Relaxed structures: Pm-3m HoTl(110) on Fm-3m CaF2(110)

1 cell of HoTl(110) on 1 of CaF2(110), with [001] along [1-10]; the film is strained by +2.9% and +2.9% in the plane and −2.9% along its normal. The learned potential PET-MAD placed the film on the substrate, for up to three pairs of terminations. DFT then relaxed up to 6 Å on each side of the interface, with the rest of the substrate held and the rest of the film rigid, and the same atoms of each slab alone.

The interface (10 Ca, 20 F, 5 Ho and 5 Tl atoms), relaxed in r2SCAN+rVV10:
40
Lattice="3.8374 0 0 0 5.4269 0 0 0 44.8" pbc="T T F"
F 0.003 1.426 7.103
F 0.003 4 7.111
Ca 1.921 2.713 7.291
Ca 0.001 0 8.962
F 1.921 1.349 9.065
F 1.921 4.078 9.067
F 0.001 1.355 10.949
F 0.001 4.071 10.95
Ca 1.919 2.713 10.985
Ca 0 0 12.879
F 1.919 1.357 12.879
F 1.919 4.07 12.879
F 0 1.357 14.797
Ca 1.919 2.713 14.797
F 0 4.07 14.797
Ca 0 0 16.716
F 1.919 1.357 16.716
F 1.919 4.07 16.716
F 0 1.357 18.635
Ca 1.919 2.713 18.635
F 0 4.07 18.635
Ca 0 5.424 20.546
F 1.919 1.353 20.552
F 1.919 4.068 20.554
F 0.001 1.353 22.456
Ca 1.919 2.706 22.484
F 0.001 4.06 22.458
Ca 0 5.418 24.347
F 1.919 1.398 24.439
F 1.919 3.995 24.454
Ho 1.919 2.687 26.409
Tl 0.004 5.412 27.347
Tl 0.003 2.478 29.567
Ho 1.922 5.191 29.768
Ho 1.923 2.53 32.29
Tl 0.004 5.244 32.29
Tl 0 2.537 34.879
Ho 1.922 5.247 34.888
Ho 1.915 2.537 37.483
Tl 3.835 5.25 37.617

The strained slab of Pm-3m HoTl(110) alone (5 Ho and 5 Tl atoms), relaxed in r2SCAN+rVV10:
10
Lattice="3.8374 0 0 0 5.4269 0 0 0 24" pbc="T T F"
Tl 0.01 0.054 6.694
Ho 1.928 2.687 6.795
Tl 0.011 2.45 9.398
Ho 1.929 5.168 9.414
Ho 1.931 2.458 11.976
Tl 0.012 5.171 11.976
Tl 0.008 2.465 14.565
Ho 1.93 5.175 14.574
Ho 1.923 2.465 17.169
Tl 0.005 5.178 17.303
